Relaxed point defects in F2Ag2Sr2SSe (P4mm)

Each is one defect in a periodic cell, named by the atoms that it adds and removes. Nearby atoms may have rearranged, and its site needn't be the most stable one. Unless it was free, the lattice is the bulk crystal's, which may come from another functional.

O in place of one F atom (Ag16F15OS8Se8Sr16, charge +1), loosely relaxed in HSE06:
64
Lattice="-8.2248 -8.2248 0 8.2248 -8.2248 0 0 -8.2248 9.2286" pbc="T T T"
F 2.054 -12.337 0.011
O -6.17 -7.347 1.115
Sr -0.065 -12.32 1.348
Sr 4.174 -12.32 1.347
Sr -0.197 -16.498 1.447
Sr -4.142 -12.351 1.39
Sr 0.025 -8.247 1.39
Sr 4.085 -8.248 1.391
Sr 0.029 -4.127 1.39
Sr -3.918 -8.271 1.451
S 2.054 -14.565 2.435
S -2.095 -14.42 2.781
S 2.055 -10.387 2.77
S -6.17 -10.314 2.766
S -2.039 -10.313 2.778
S 6.147 -10.311 2.778
S -2.024 -6.191 2.777
S 2.052 -6.224 2.785
Ag 2.064 -16.352 4.387
Ag -0.023 -14.358 4.405
Ag 4.15 -14.356 4.421
Ag 0.054 -18.497 4.477
Ag -2.044 -16.423 4.545
Ag -4.14 -14.427 4.517
Ag -6.165 -12.357 4.499
Ag -2.127 -12.32 4.487
Ag 6.246 -12.314 4.484
Ag -4.163 -10.278 4.477
Ag -0.078 -10.223 4.495
Ag 4.194 -10.218 4.498
Ag 2.058 -8.272 4.477
Ag -2.063 -8.203 4.535
Ag 0.026 -6.201 4.519
Ag 2.063 -12.121 4.594
Se 0.021 -16.471 6.287
Se 4.094 -16.474 6.288
Se 0.011 -12.417 6.266
Se 4.103 -12.412 6.277
Se -0.001 -20.599 6.35
Se -4.175 -16.486 6.415
Se -4.109 -12.379 6.351
Se 0.061 -8.262 6.412
Sr 2.056 -10.422 7.718
Sr -2.06 -18.521 7.779
Sr 2.056 -18.539 7.784
Sr 2.058 -14.452 7.808
Sr -2.03 -14.408 7.8
Sr 6.143 -14.408 7.797
Sr -2.053 -10.298 7.779
Sr -6.169 -14.371 7.932
F -0.104 -22.611 9.201
F -2.123 -20.543 9.189
F -4.193 -18.462 9.183
F -0.007 -18.518 9.181
F 4.119 -18.519 9.18
F -1.997 -16.486 9.175
F 2.055 -16.495 9.204
F 6.105 -16.487 9.174
F -4.012 -14.386 9.2
F 0.014 -14.416 9.21
F 4.099 -14.415 9.211
F 2.055 -12.377 9.184
F -1.991 -12.32 9.188
F 0.08 -10.239 9.182

O in place of one F atom (Ag16F15OS8Se8Sr16, atomic moments summing to 0.5 μB), loosely relaxed in HSE06:
64
Lattice="-8.2248 -8.2248 0 8.2248 -8.2248 0 0 -8.2248 9.2286" pbc="T T T"
F 2.056 -12.317 0.007
O -6.172 -7.58 0.779
Sr -0.181 -16.479 1.417
Sr -4.137 -12.347 1.407
Sr -0.033 -12.343 1.385
Sr 4.145 -12.344 1.388
Sr -3.937 -8.256 1.422
Sr 0.035 -8.24 1.398
Sr 4.075 -8.241 1.399
Sr 0.022 -4.121 1.405
S 2.052 -14.749 2.213
S -2.083 -14.411 2.807
S -6.171 -10.364 2.774
S -2.026 -10.297 2.793
S 2.053 -10.317 2.79
S 6.135 -10.293 2.793
S -2.034 -6.181 2.804
S 2.053 -6.215 2.789
Ag 2.067 -16.315 4.365
Ag 0.056 -18.474 4.465
Ag -2.074 -16.465 4.537
Ag -4.126 -14.408 4.524
Ag -0.019 -14.36 4.459
Ag 4.141 -14.355 4.464
Ag -6.167 -12.35 4.514
Ag 2.059 -12.416 4.453
Ag -2.088 -12.309 4.511
Ag 6.212 -12.302 4.508
Ag -4.164 -10.256 4.465
Ag 0.021 -10.293 4.507
Ag 4.09 -10.292 4.506
Ag -2.034 -8.241 4.53
Ag 2.059 -8.243 4.513
Ag 0.012 -6.183 4.524
Se 0.029 -16.451 6.29
Se 4.09 -16.454 6.29
Se 0.004 -12.337 6.346
Se 4.114 -12.333 6.346
Se -0.004 -20.567 6.354
Se -4.15 -16.463 6.407
Se -4.107 -12.344 6.352
Se 0.038 -8.239 6.407
Sr -2.05 -18.511 7.798
Sr 2.058 -18.519 7.794
Sr -2.013 -14.386 7.791
Sr 2.057 -14.412 7.771
Sr 6.127 -14.385 7.788
Sr 2.057 -10.373 7.764
Sr -2.062 -10.286 7.796
Sr -6.167 -14.4 7.949
F -0.141 -22.567 9.187
F -2.108 -20.538 9.222
F -4.161 -18.478 9.204
F 0.006 -18.519 9.204
F 4.108 -18.519 9.205
F -1.98 -16.464 9.182
F 2.055 -16.466 9.194
F 6.087 -16.463 9.18
F 0.023 -14.401 9.215
F 4.089 -14.401 9.214
F -3.973 -14.343 9.187
F 2.055 -12.363 9.202
F -2.009 -12.313 9.219
F 0.047 -10.253 9.202
